Relaxed crystal structures

CuCdAlTe3 (Cc), relaxed in r2SCAN:
{"group": "Cc", "cell": {"a": 7.566, "b": 13.214, "c": 7.542, "beta": 108.51}, "sites": [["Al", "4a", 0, 0.0844, 0], ["Cd", "4a", -0.0139, 0.4101, -0.0066], ["Cu", "4a", 0.0007, 0.7552, -0.0148], ["Te", "4a", 0.3638, 0.0963, 0.0984], ["Te", "4a", 0.3884, 0.4147, 0.1251], ["Te", "4a", 0.3577, 0.737, 0.1273]]}
